Relaxed point defects in AgAu2O15Sc6Ga3 (Cm)

Each is one defect in a periodic cell, named by the atoms that it adds and removes. Nearby atoms may have rearranged, and its site needn't be the most stable one. Unless it was free, the lattice is the bulk crystal's, which may come from another functional.

Ag in place of one O atom (Ag4Au6Ga9O44Sc18, charge +1), loosely relaxed in r2SCAN:
81
Lattice="8.4762 -4.8945 -0.0141 8.4762 4.8945 -0.0141 -0.0198 0 11.9671" pbc="T T T"
Ag 9.101 0.416 0.029
Au 6.543 1.66 -0.012
Au 9.525 3.151 -0.006
O 6.558 -1.59 1.996
O 12.229 -1.582 1.994
O 15.117 0.001 2.045
O 6.559 1.583 2.019
O 12.212 1.575 2.003
O 9.407 3.282 2.017
O 9.376 -3.342 2.074
O 3.822 -0.008 2.073
O 9.479 0.002 2.078
Sc 8.498 -1.662 2.892
Sc 14.136 -1.618 2.933
Sc 2.789 1.609 2.919
Sc 14.134 1.62 2.922
Sc 2.839 -1.624 2.956
Sc 8.484 1.612 2.972
Sc 8.482 -4.858 3.169
Sc 5.627 -0.007 3.18
Sc 11.281 -0.004 3.175
O 10.325 -1.716 4.043
O 7.609 -0.019 4.014
O 13.262 0.007 4.029
O 4.662 1.727 4.023
O 10.344 1.719 4.042
O 7.495 3.182 4.029
O 7.478 -3.167 4.054
O 4.667 -1.737 4.051
O 1.98 -0.016 4.07
O 5.639 0.004 5.732
O 8.477 -4.883 5.787
O 11.292 -0.004 5.787
Ga 7.521 0.026 5.917
Ga 4.723 1.645 5.931
Ga 7.542 3.269 5.947
Ga 7.543 -3.258 5.981
Ga 4.717 -1.627 5.99
Ga 10.363 -1.635 5.97
Ga 1.877 0.011 6.003
Ga 13.184 0.013 5.95
Ga 10.37 1.645 5.969
O 14.14 -1.616 6.127
O 8.485 1.64 6.09
O 5.674 -3.261 6.176
O 2.826 -1.605 6.197
O 8.47 -1.607 6.181
O 2.84 1.631 6.178
O 4.78 -1.546 7.937
O 13.071 0.012 7.896
O 7.386 0.069 7.875
O 4.797 1.547 7.893
O 10.411 1.56 7.913
O 7.615 3.342 7.921
O 7.653 -3.347 7.987
O 10.393 -1.602 7.963
O 1.742 0.06 8.009
Sc 8.391 -1.508 8.602
Sc 2.958 1.608 8.713
Sc 5.664 -3.268 8.827
Sc 2.845 -1.608 8.814
Sc 8.486 1.636 8.81
Sc 5.671 3.283 8.764
Sc 11.313 0.028 9.03
Sc 5.642 0.006 9.119
Sc 8.425 4.819 9.124
O 9.339 0.012 9.838
O 14.945 -0.027 9.837
O 6.662 -1.657 9.887
O 12.341 -1.681 9.888
O 3.715 0.026 9.858
O 6.627 1.708 9.925
O 12.283 1.692 9.908
O 9.483 3.134 9.922
Ag 9.931 -1.866 11.006
Au 8.976 -4.047 11.684
Au 6.617 -1.618 11.929
Au 12.402 -1.619 11.943
Ag 14.848 -0.049 11.932
Au 12.231 1.626 11.94
Ag 3.717 0.005 11.95

Ag in place of one O atom (Ag4Au6Ga9O44Sc18, charge +3), loosely relaxed in r2SCAN:
81
Lattice="8.4762 -4.8945 -0.0141 8.4762 4.8945 -0.0141 -0.0198 0 11.9671" pbc="T T T"
Ag 9.236 0.533 0.012
Au 6.584 1.648 -0.003
Au 8.589 -4.033 0.176
O 9.402 -3.296 2.049
O 6.594 -1.601 1.961
O 12.234 -1.592 1.96
O 15.123 0.008 2.016
O 6.578 1.589 2.01
O 12.22 1.592 1.974
O 9.427 3.33 1.992
O 3.843 -0.003 2.052
O 9.491 0.023 2.054
Sc 5.665 -3.269 2.931
Sc 8.504 -1.612 2.921
Sc 14.147 -1.612 2.922
Sc 2.838 1.617 2.921
Sc 2.859 -1.614 2.954
Sc 8.503 1.632 2.961
Sc 5.64 -0.002 3.168
Sc 11.292 0.009 3.161
Sc 8.486 -4.869 3.254
O 7.494 -3.16 4.046
O 4.684 -1.737 4.039
O 10.338 -1.715 4.032
O 7.626 -0.004 3.999
O 13.263 0.014 4.012
O 4.677 1.729 4.008
O 10.362 1.73 4.031
O 7.508 3.2 4.01
O 1.99 0.005 4.064
O 5.653 0 5.711
O 0.005 0.005 5.78
O 11.292 -0.003 5.804
Ga 7.524 0.045 5.905
Ga 13.182 0.006 5.944
Ga 4.753 1.642 5.915
Ga 7.544 3.263 5.935
Ga 7.545 -3.258 5.972
Ga 4.728 -1.626 5.978
Ga 10.37 -1.635 5.956
Ga 1.886 0.011 5.995
Ga 10.374 1.647 5.971
O 8.493 1.65 6.064
O 5.674 3.282 6.12
O 5.676 -3.269 6.201
O 2.837 -1.604 6.217
O 8.47 -1.597 6.192
O 2.864 1.631 6.202
O 4.798 -1.536 7.946
O 13.066 -0.02 7.911
O 7.385 0.098 7.874
O 4.853 1.533 7.882
O 10.389 1.552 7.938
O 7.605 3.314 7.922
O 7.665 -3.356 7.981
O 10.383 -1.619 7.97
O 1.732 0.061 8.005
Sc 8.386 -1.49 8.527
Sc 2.996 1.6 8.601
Sc 2.851 -1.612 8.789
Sc 14.13 1.613 8.76
Sc 5.658 3.266 8.793
Sc 8.488 1.62 8.852
Sc 11.297 0.003 9.036
Sc 8.39 4.776 9.029
Sc 5.646 -0.002 9.138
O 14.964 -0.023 9.84
O 12.275 -1.753 9.889
O 6.719 -1.694 9.887
O 9.324 -0.06 9.86
O 3.697 0.046 9.851
O 6.63 1.7 9.948
O 12.28 1.689 9.902
O 9.479 3.203 9.935
Ag 9.741 -1.94 11.226
Au 6.707 -1.69 11.908
Au 12.341 -1.741 11.917
Ag 14.626 -0.091 11.907
Ag 3.791 0.004 11.936
Au 12.214 1.657 11.924
Au 9.539 3.268 11.941

Ag in place of one O atom (Ag4Au6Ga9O44Sc18, charge -1), loosely relaxed in r2SCAN:
81
Lattice="8.4762 -4.8945 -0.0141 8.4762 4.8945 -0.0141 -0.0198 0 11.9671" pbc="T T T"
Au 9.551 3.104 -0.006
O 6.562 -1.585 2.005
O 12.204 -1.604 1.978
O 6.57 1.567 1.998
O 12.196 1.574 2.007
O 9.427 3.272 2.037
O 9.391 -3.331 2.135
O 3.84 -0.014 2.075
O 9.492 -0.017 2.064
O 15.157 -0.008 2.202
Sc 8.502 -1.666 2.898
Sc 2.792 1.601 2.929
Sc 8.493 1.609 2.919
Sc 14.152 1.605 2.907
Sc 5.68 3.273 2.913
Sc 2.838 -1.628 2.961
Sc 8.477 -4.862 3.213
Sc 5.644 -0.014 3.188
Sc 11.279 -0.011 3.186
O 4.674 -1.751 4.049
O 10.335 -1.719 4.043
O 7.63 -0.008 4.013
O 13.243 -0.006 4.025
O 4.678 1.733 4.024
O 10.332 1.714 4.035
O 7.506 3.122 4.044
O 7.476 -3.125 4.078
O 2.016 -0.025 4.082
O 8.482 -4.878 5.717
O 5.652 -0.002 5.69
O 11.282 0.003 5.724
Ga 7.53 0.019 5.923
Ga 13.172 0.011 5.933
Ga 4.729 1.638 5.927
Ga 7.565 3.264 5.947
Ga 7.561 -3.245 5.995
Ga 4.716 -1.627 5.974
Ga 10.372 -1.625 5.965
Ga 1.877 0.012 6.014
Ga 10.372 1.64 5.964
O 8.495 1.624 6.113
O 5.679 -3.266 6.186
O 2.825 -1.609 6.161
O 8.491 -1.594 6.165
O 2.841 1.636 6.156
O 5.674 3.282 6.155
O 12.985 0.015 7.841
O 10.421 -1.566 7.925
O 4.765 -1.515 7.9
O 7.385 0.049 7.87
O 4.798 1.517 7.861
O 10.439 1.558 7.891
O 7.66 3.358 7.886
O 7.684 -3.317 7.952
O 1.739 0.062 7.988
Sc 14.153 -1.594 8.649
Sc 5.665 -3.275 8.735
Sc 8.445 -1.517 8.675
Sc 2.933 1.627 8.721
Sc 2.835 -1.605 8.802
Sc 8.497 1.648 8.776
Sc 5.655 0.015 9.112
Sc 11.295 0.008 9.084
Sc 8.407 4.849 9.203
O 14.891 -0.013 9.628
O 9.328 0.062 9.798
O 6.633 -1.676 9.863
O 12.398 -1.676 9.855
O 3.721 0.018 9.851
O 6.638 1.728 9.883
O 12.274 1.713 9.892
O 9.505 3.134 9.908
Ag 9.85 -2.499 11.023
Au 8.29 -4.276 11.85
Au 6.606 -1.686 11.916
Au 12.263 -1.723 11.906
Ag 3.783 0.011 11.945
Ag 14.276 0.027 11.886
Ag 9.327 0.144 11.925
Au 6.594 1.672 11.921
Au 12.126 1.696 11.932

Ag in place of one O atom (Ag4Au6Ga9O44Sc18, charge -3), loosely relaxed in r2SCAN:
81
Lattice="8.4762 -4.8945 -0.0141 8.4762 4.8945 -0.0141 -0.0198 0 11.9671" pbc="T T T"
O 12.232 -1.556 2.005
O 6.566 -1.531 2.008
O 6.502 1.613 1.99
O 12.197 1.622 2.04
O 3.815 0.029 2.073
O 15.11 0.063 2.121
O 9.372 -3.258 2.154
O 9.527 -0.052 2.219
O 9.408 3.481 2.274
Sc 8.526 1.685 2.728
Sc 5.645 -3.226 2.93
Sc 11.259 -3.237 2.9
Sc 14.144 -1.575 2.92
Sc 2.8 -1.559 2.976
Sc 8.499 -1.611 2.957
Sc 8.484 -4.817 3.248
Sc 11.269 0.025 3.249
Sc 5.631 0.054 3.193
O 7.604 0.087 4.011
O 13.285 0.051 4.046
O 4.659 1.778 4.023
O 10.325 1.758 4.047
O 7.451 3.155 4.04
O 7.422 -3.07 4.108
O 4.662 -1.703 4.065
O 10.349 -1.728 4.094
O 2.051 0.092 4.128
O 8.47 -4.847 5.697
O 5.623 0.042 5.663
O 11.295 0.021 5.683
Ga 7.513 0.062 5.896
Ga 4.715 1.672 5.929
Ga 10.377 1.673 5.935
Ga 7.523 3.299 5.922
Ga 7.539 -3.215 6.013
Ga 4.71 -1.589 5.98
Ga 10.375 -1.601 5.997
Ga 13.167 0.043 5.962
Ga 1.873 0.077 6.02
O 14.107 -1.588 6.107
O 5.654 -3.235 6.203
O 11.334 -3.215 6.182
O 2.812 -1.554 6.186
O 8.486 -1.56 6.159
O 8.491 1.675 6.186
O 7.295 0.033 7.807
O 10.52 1.511 7.814
O 7.54 3.439 7.838
O 7.642 -3.316 7.949
O 10.419 -1.57 7.936
O 4.79 -1.495 7.887
O 13.008 0.025 7.873
O 4.786 1.559 7.868
O 1.729 0.149 7.954
Sc 8.504 1.67 8.629
Sc 2.804 -1.597 8.74
Sc 14.13 -1.573 8.711
Sc 8.425 -1.479 8.684
Sc 2.926 1.658 8.747
Sc 5.641 -3.252 8.76
Sc 5.635 0.041 9.105
Sc 11.24 0.026 9.139
Sc 8.428 4.819 9.168
O 9.251 0.085 9.593
O 9.49 3.135 9.574
O 3.697 0.024 9.821
O 14.902 0.029 9.76
O 6.605 1.746 9.841
O 12.372 -1.678 9.86
O 6.615 -1.647 9.886
O 12.284 1.741 9.87
Ag 9.549 -2.882 11.088
Au 12.379 -1.722 11.92
Au 6.6 -1.594 11.93
Ag 9.995 -0.458 11.932
Ag 3.564 0.017 11.929
Ag 14.693 0.247 11.924
Au 6.497 1.689 11.893
Au 12.153 1.657 11.936
Au 9.256 2.013 11.91
Au 8.901 4.59 11.943

Ag in place of one O atom (Ag4Au6Ga9O44Sc18, charge +2, atomic moments summing to 0.8 μB), loosely relaxed in r2SCAN:
81
Lattice="8.4762 -4.8945 -0.0141 8.4762 4.8945 -0.0141 -0.0198 0 11.9671" pbc="T T T"
Ag 9.146 0.473 0.02
Au 6.567 1.66 -0.007
Au 9.547 3.208 -0.017
O 6.575 -1.599 1.977
O 12.234 -1.588 1.979
O 15.116 0.003 2.045
O 6.567 1.583 2.017
O 12.216 1.581 1.989
O 9.419 3.299 2.005
O 9.379 -3.331 2.073
O 3.83 -0.007 2.056
O 9.483 0.014 2.067
Sc 5.66 -3.27 2.942
Sc 8.5 -1.646 2.898
Sc 14.14 -1.619 2.939
Sc 2.805 1.61 2.917
Sc 2.849 -1.619 2.96
Sc 8.491 1.622 2.976
Sc 8.478 -4.864 3.202
Sc 5.63 -0.008 3.177
Sc 11.286 0 3.167
O 4.672 -1.737 4.046
O 10.328 -1.718 4.04
O 7.62 -0.018 4.004
O 13.259 0.009 4.024
O 4.662 1.725 4.016
O 10.352 1.722 4.038
O 7.5 3.188 4.023
O 7.486 -3.159 4.054
O 1.987 -0.007 4.067
O 5.644 0 5.713
O 8.481 -4.884 5.769
O 11.292 -0.005 5.799
Ga 7.519 0.04 5.906
Ga 13.184 0.009 5.949
Ga 4.739 1.643 5.919
Ga 7.547 3.272 5.949
Ga 7.543 -3.262 5.979
Ga 4.722 -1.628 5.985
Ga 10.366 -1.636 5.96
Ga 1.879 0.009 5.998
Ga 10.372 1.646 5.97
O 8.488 1.647 6.08
O 5.671 3.279 6.137
O 5.675 -3.263 6.19
O 2.832 -1.603 6.215
O 8.467 -1.601 6.208
O 2.852 1.63 6.208
O 4.79 -1.539 7.943
O 13.065 -0.002 7.903
O 7.38 0.085 7.868
O 4.829 1.537 7.884
O 10.401 1.554 7.922
O 7.61 3.334 7.931
O 7.655 -3.352 7.989
O 10.387 -1.607 7.968
O 1.733 0.063 8.012
Sc 8.384 -1.5 8.556
Sc 2.979 1.606 8.641
Sc 5.658 -3.275 8.804
Sc 2.845 -1.608 8.79
Sc 8.485 1.631 8.82
Sc 5.667 3.278 8.77
Sc 11.304 0.019 9.032
Sc 5.644 0.003 9.132
Sc 8.403 4.806 9.101
O 3.703 0.038 9.85
O 9.326 -0.02 9.844
O 14.937 -0.028 9.847
O 6.689 -1.673 9.884
O 12.309 -1.717 9.888
O 6.628 1.706 9.937
O 12.278 1.694 9.906
O 9.486 3.16 9.93
Ag 9.862 -1.899 11.069
Au 8.809 -4.031 11.882
Au 6.687 -1.675 11.914
Au 12.391 -1.685 11.928
Ag 14.779 -0.05 11.934
Ag 3.735 0.021 11.935
Au 12.22 1.643 11.932

Ag in place of one O atom (Ag4Au6Ga9O44Sc18, charge -2, atomic moments summing to 0.7 μB), loosely relaxed in r2SCAN:
81
Lattice="8.4762 -4.8945 -0.0141 8.4762 4.8945 -0.0141 -0.0198 0 11.9671" pbc="T T T"
Ag 10.156 0.144 0.016
O 6.545 -1.549 1.995
O 12.196 -1.547 2.008
O 6.45 1.578 2.011
O 12.223 1.639 2.006
O 9.361 -3.276 2.139
O 3.818 0.018 2.089
O 15.125 0.034 2.086
O 9.5 -0.01 2.164
O 9.427 3.461 2.291
Sc 8.492 1.7 2.758
Sc 5.651 -3.247 2.92
Sc 11.247 -3.248 2.896
Sc 8.49 -1.614 2.917
Sc 14.117 -1.589 2.923
Sc 2.806 -1.574 2.983
Sc 8.491 -4.836 3.231
Sc 5.613 0.034 3.214
Sc 11.257 0.022 3.236
O 13.269 0.042 4.031
O 7.602 0.055 4
O 4.634 1.768 4.024
O 7.432 3.148 4.028
O 7.433 -3.086 4.092
O 4.665 -1.734 4.072
O 10.318 -1.707 4.077
O 2.046 0.084 4.13
O 10.337 1.732 4.051
O 8.458 -4.884 5.722
O 5.615 0.025 5.677
O 11.296 -0.006 5.721
Ga 7.509 0.054 5.88
Ga 10.365 1.643 5.948
Ga 4.697 1.657 5.926
Ga 7.51 3.262 5.92
Ga 7.53 -3.244 5.987
Ga 4.708 -1.624 5.972
Ga 10.362 -1.62 5.989
Ga 13.168 0.011 5.963
Ga 1.87 0.054 6.008
O 14.1 -1.613 6.087
O 8.486 1.656 6.146
O 11.316 -3.227 6.172
O 2.802 -1.588 6.214
O 8.467 -1.58 6.187
O 14.131 1.619 6.185
O 7.313 0.042 7.809
O 10.471 1.46 7.847
O 7.639 -3.352 7.944
O 4.796 -1.547 7.877
O 13.023 -0.016 7.902
O 1.73 0.128 7.944
O 4.76 1.549 7.873
O 7.506 3.354 7.857
O 10.392 -1.613 7.956
Sc 8.387 -1.497 8.594
Sc 8.483 1.622 8.748
Sc 11.281 3.26 8.705
Sc 14.107 -1.616 8.768
Sc 2.926 1.613 8.757
Sc 14.115 1.602 8.766
Sc 5.616 -0.006 9.077
Sc 11.239 -0.004 9.131
Sc 8.417 4.776 9.051
O 9.486 3.131 9.567
O 9.243 -0.018 9.693
O 3.703 -0.021 9.802
O 14.949 -0.017 9.808
O 6.611 -1.679 9.867
O 12.299 -1.719 9.888
O 6.543 1.681 9.871
O 12.302 1.73 9.873
Ag 9.284 -2.258 11.296
Au 1.021 0.134 11.637
Au 12.26 -1.667 11.934
Au 6.552 -1.599 11.915
Ag 15.137 -0.109 11.932
Ag 3.847 -0.021 11.93
Au 6.342 1.585 11.919
Au 12.337 1.75 11.926
Au 8.889 2.462 11.931

Ag in place of one Sc atom (Ag4Au6Ga9O45Sc17, charge -2), loosely relaxed in r2SCAN:
81
Lattice="8.4762 -4.8945 -0.0141 8.4762 4.8945 -0.0141 -0.0198 0 11.9671" pbc="T T T"
Au 12.256 -1.64 -0.011
Ag 15.074 0.004 -0.019
Au 6.597 1.64 -0.004
Au 9.504 -3.395 0.086
Au 6.435 -1.631 0.098
Ag 9.485 0.112 0.082
O 12.146 -1.644 2.019
O 6.631 1.569 2.029
O 12.284 1.564 2.001
O 9.317 3.251 2.004
O 9.452 -3.3 2.097
O 6.517 -1.647 2.109
O 3.785 0.084 2.076
O 9.418 0.06 2.137
O 15.08 0.078 2.068
Sc 2.817 -1.62 2.793
Sc 14.116 -1.621 2.797
Sc 8.468 -1.618 2.915
Sc 5.616 0.005 3.139
Sc 11.278 0.001 3.124
Sc 16.918 -0.002 3.108
Sc 2.826 1.616 3.227
Sc 8.466 1.627 3.213
Sc 14.117 1.611 3.208
O 7.59 -3.193 4.036
O 4.567 -1.625 4.008
O 10.275 -1.62 4.031
O 1.907 -0.13 4.01
O 7.536 -0.077 4.036
O 13.208 -0.127 4.007
O 4.79 1.747 4.024
O 10.439 1.75 3.994
O 7.398 3.276 4.015
O 2.827 1.609 5.704
O 8.485 1.643 5.694
O 14.107 1.628 5.685
O 5.622 -0.007 5.776
O 11.29 0.022 5.766
O 8.474 4.887 5.777
Ga 10.361 1.648 5.944
Ga 7.535 -3.25 6.006
Ga 4.697 -1.635 5.953
Ga 10.349 -1.631 6
Ga 1.873 -0.007 5.957
Ga 7.527 -0.002 6.006
Ga 13.167 0.001 5.959
Ga 4.706 1.632 5.976
Ga 7.532 3.264 5.966
O 8.473 -1.623 6.098
O 2.824 -1.622 6.197
O 14.124 -1.624 6.197
O 7.372 -3.48 7.846
O 10.65 -1.662 7.837
O 7.39 0.268 7.843
O 4.817 -1.662 7.864
O 1.821 0.1 7.869
O 13.122 0.095 7.876
O 4.65 1.554 7.889
O 10.29 1.558 7.853
O 7.637 3.249 7.883
Sc 14.128 -1.62 8.701
Sc 2.824 -1.621 8.753
Sc 8.448 -4.874 8.952
Sc 5.662 -3.274 9.002
Sc 5.655 -0.014 8.958
Sc 11.256 -0.017 8.953
Sc 2.811 1.631 9.002
Sc 8.472 1.601 8.999
Ag 8.464 -1.642 9.279
O 3.733 -0.067 9.834
O 12.319 -1.627 9.927
O 15.028 -0.08 9.866
O 6.536 1.693 9.935
O 12.195 1.684 9.888
O 9.482 3.269 9.892
O 9.564 0.237 10.021
O 9.553 -3.544 10.07
O 6.28 -1.622 10.079
Ag 3.763 0.018 11.939
Au 12.229 1.626 11.928
Au 9.396 3.259 11.931

Ag in place of one Sc atom (Ag4Au6Ga9O45Sc17, charge -1, atomic moments summing to 0.9 μB), relaxed in r2SCAN:
81
Lattice="8.4762 -4.8945 -0.0141 8.4762 4.8945 -0.0141 -0.0198 0 11.9671" pbc="T T T"
Au 6.539 -1.622 0.047
Au 12.246 -1.634 -0.018
Ag 15.075 0.005 -0.022
Ag 9.429 0.06 0.028
Au 6.588 1.644 -0.002
Au 9.495 -3.385 0.094
O 12.152 -1.646 2.013
O 6.624 1.582 2.03
O 12.283 1.577 1.992
O 9.324 3.253 2.019
O 9.452 -3.299 2.105
O 6.511 -1.637 2.066
O 3.776 0.08 2.088
O 9.414 0.071 2.104
O 15.08 0.075 2.067
Sc 2.817 -1.62 2.825
Sc 14.115 -1.617 2.816
Sc 8.464 -1.61 2.897
Sc 5.61 0.009 3.128
Sc 11.276 0.002 3.079
Sc 16.917 0.007 3.112
Sc 2.82 1.622 3.225
Sc 8.468 1.635 3.202
Sc 14.119 1.616 3.174
O 7.582 -3.178 4.036
O 4.583 -1.64 4.017
O 10.272 -1.6 4.029
O 1.903 -0.123 4.037
O 7.531 -0.069 4.023
O 13.193 -0.103 4.013
O 4.777 1.748 4.033
O 10.449 1.724 4.005
O 7.403 3.287 4.026
O 2.812 1.626 5.746
O 8.491 1.656 5.701
O 8.464 -4.881 5.824
O 5.605 -0.005 5.785
O 14.124 1.623 5.754
O 11.29 0.005 5.853
Ga 7.541 -3.232 6
Ga 4.7 -1.64 5.96
Ga 10.336 -1.627 5.99
Ga 1.87 -0.005 5.978
Ga 7.51 0.024 5.972
Ga 13.171 -0.003 5.957
Ga 4.697 1.635 5.981
Ga 10.362 1.638 5.953
Ga 7.532 3.271 5.973
O 8.46 -1.595 6.107
O 2.825 -1.629 6.224
O 5.647 3.268 6.226
O 7.36 0.314 7.815
O 7.459 -3.377 7.906
O 4.825 -1.664 7.89
O 10.529 -1.681 7.888
O 1.829 0.086 7.899
O 13.132 0.093 7.892
O 4.629 1.563 7.903
O 10.286 1.552 7.881
O 7.641 3.263 7.898
Sc 2.829 -1.628 8.736
Sc 14.129 -1.621 8.705
Ag 8.473 -1.651 8.904
Sc 5.657 -3.276 9.021
Sc 0 -0.004 9.023
Sc 5.649 0.005 8.95
Sc 11.263 -0.019 8.953
Sc 8.456 1.608 8.989
Sc 2.818 1.6 9.053
O 12.309 -1.621 9.916
O 3.757 -0.091 9.857
O 15.034 -0.068 9.857
O 9.432 0.027 9.934
O 6.535 1.693 9.934
O 12.194 1.67 9.894
O 9.491 3.231 9.912
O 6.508 -1.612 10.01
O 9.54 -3.518 10.082
Au 12.227 1.624 11.928
Au 9.397 3.235 11.949
Ag 3.772 -0.005 11.957

Ag in place of one Ga atom (Ag4Au6Ga8O45Sc18, charge -2), loosely relaxed in r2SCAN:
81
Lattice="8.4762 -4.8945 -0.0141 8.4762 4.8945 -0.0141 -0.0198 0 11.9671" pbc="T T T"
Au 6.594 -1.639 -0.004
Ag 9.423 -0.016 0.029
Au 12.25 1.612 0.016
Au 9.421 3.261 0.053
O 12.168 -1.532 1.942
O 9.351 -3.341 1.993
O 6.569 -1.624 2.026
O 3.803 -0.108 2.025
O 15.146 0.003 2.035
O 6.651 1.538 1.984
O 12.201 1.527 2.032
O 9.498 -0.026 2.094
O 9.365 3.306 2.072
Sc 2.846 1.579 2.835
Sc 5.656 3.226 2.825
Sc 14.121 1.588 2.941
Sc 8.489 -1.641 2.955
Sc 8.487 1.591 2.993
Sc 11.302 3.239 2.957
Sc 5.642 -0.059 3.249
Sc 11.289 -0.037 3.226
Sc 8.451 4.876 3.234
O 4.68 1.674 3.694
O 7.487 -3.195 4.036
O 4.628 -1.793 3.999
O 10.354 -1.781 4.019
O 13.279 -0.071 4.016
O 1.984 0.017 4.029
O 7.659 -0.023 3.992
O 10.329 1.691 4.039
O 7.44 3.164 4.031
O 5.739 -0.191 5.6
O 11.278 0.002 5.724
O 8.475 4.885 5.722
Ag 4.656 1.829 5.81
Ga 7.528 -3.266 5.99
Ga 4.703 -1.629 5.987
Ga 10.326 -1.628 5.978
Ga 1.863 -0.023 5.989
Ga 7.507 -0.006 5.985
Ga 13.165 0.038 5.968
O 8.476 1.612 6.019
Ga 10.352 1.627 6.01
Ga 7.566 3.258 5.991
O 11.295 3.252 6.047
O 5.642 -3.246 6.091
O 8.456 -1.621 6.071
O 10.972 -3.276 6.39
O 14.325 -1.281 6.42
O 7.581 -3.324 7.925
O 4.728 -1.553 7.943
O 10.351 -1.436 7.95
O 7.434 0.024 7.938
O 12.973 0.118 7.942
O 10.377 1.584 7.948
O 1.739 -0.124 7.977
O 7.718 3.286 7.974
O 4.748 1.587 8.057
Sc 11.28 -3.261 8.663
Sc 14.126 -1.581 8.658
Sc 5.636 -3.259 8.843
Sc 2.818 -1.612 8.904
Sc 8.468 -1.601 8.853
Sc 8.467 1.623 8.921
Sc 11.271 0.011 9.128
Sc 5.592 0.062 9.071
Sc 8.468 4.877 9.1
O 14.988 0.001 9.829
O 9.454 -3.202 9.903
O 6.603 -1.665 9.935
O 12.263 -1.667 9.872
O 3.664 0.021 9.877
O 9.326 0.001 9.934
O 6.614 1.724 9.928
O 12.274 1.711 9.969
O 9.454 3.205 10.012
Au 9.394 -3.281 11.927
Au 12.209 -1.602 11.885
Ag 3.738 -0.023 11.934
Ag 15.053 0 11.912
Au 6.61 1.628 11.938

Ag in place of one Ga atom (Ag4Au6Ga8O45Sc18, charge -1, atomic moments summing to 0.9 μB), loosely relaxed in r2SCAN:
81
Lattice="8.4762 -4.8945 -0.0141 8.4762 4.8945 -0.0141 -0.0198 0 11.9671" pbc="T T T"
Au 6.596 -1.631 0
Ag 9.424 -0.014 0.008
Au 12.254 1.62 -0.001
Au 9.418 3.27 0.035
O 9.365 -3.335 1.995
O 6.562 -1.61 2.029
O 12.192 -1.574 1.957
O 15.14 -0.001 2.037
O 6.585 1.543 2.007
O 12.201 1.543 2.017
O 3.831 -0.047 2.06
O 9.491 -0.018 2.076
O 9.366 3.313 2.055
Sc 8.49 -1.637 2.944
Sc 2.829 1.596 2.876
Sc 14.122 1.591 2.931
Sc 5.658 3.254 2.861
Sc 11.302 3.253 2.942
Sc 8.48 1.6 2.972
Sc 5.645 -0.051 3.245
Sc 11.284 -0.025 3.203
Sc 16.925 -0.011 3.206
O 4.673 1.707 3.872
O 7.487 -3.186 4.031
O 4.628 -1.789 3.998
O 10.348 -1.759 4.021
O 13.264 -0.052 4.015
O 1.973 0.016 4.034
O 7.661 -0.017 3.991
O 10.328 1.699 4.024
O 7.449 3.171 4.028
O 5.763 -0.226 5.601
O 8.463 -4.893 5.735
O 11.28 0.006 5.739
Ag 4.723 1.655 5.939
Ga 7.528 -3.259 5.982
Ga 4.695 -1.661 5.979
Ga 10.33 -1.62 5.973
Ga 1.851 -0.023 5.988
Ga 7.545 -0.009 5.977
Ga 13.163 0.036 5.963
O 8.477 1.623 6.027
Ga 10.351 1.635 5.996
Ga 7.561 3.266 5.985
O 5.649 -3.262 6.101
O 8.467 -1.628 6.084
O 11.294 3.259 6.059
O 11.041 -3.271 6.308
O 14.26 -1.38 6.314
O 7.577 -3.321 7.925
O 4.731 -1.546 7.934
O 10.359 -1.471 7.946
O 7.422 0.03 7.929
O 13.003 0.088 7.938
O 10.375 1.587 7.938
O 1.741 -0.086 7.966
O 4.756 1.568 8.008
O 7.671 3.302 7.959
Sc 11.267 -3.264 8.702
Sc 14.128 -1.576 8.696
Sc 5.636 -3.255 8.836
Sc 8.462 -1.598 8.842
Sc 2.814 -1.61 8.891
Sc 8.467 1.63 8.91
Sc 5.613 0.022 9.102
Sc 11.268 0.015 9.109
Sc 8.458 4.888 9.091
O 14.984 0.003 9.831
O 9.449 -3.199 9.903
O 6.606 -1.67 9.941
O 12.267 -1.681 9.87
O 3.676 0.032 9.877
O 9.327 0.004 9.913
O 6.595 1.716 9.931
O 12.271 1.709 9.951
O 9.444 3.215 9.99
Au 9.403 -3.276 11.931
Au 12.223 -1.623 11.892
Ag 15.049 -0.004 11.916
Ag 3.748 0.006 11.951
Au 6.579 1.625 11.952
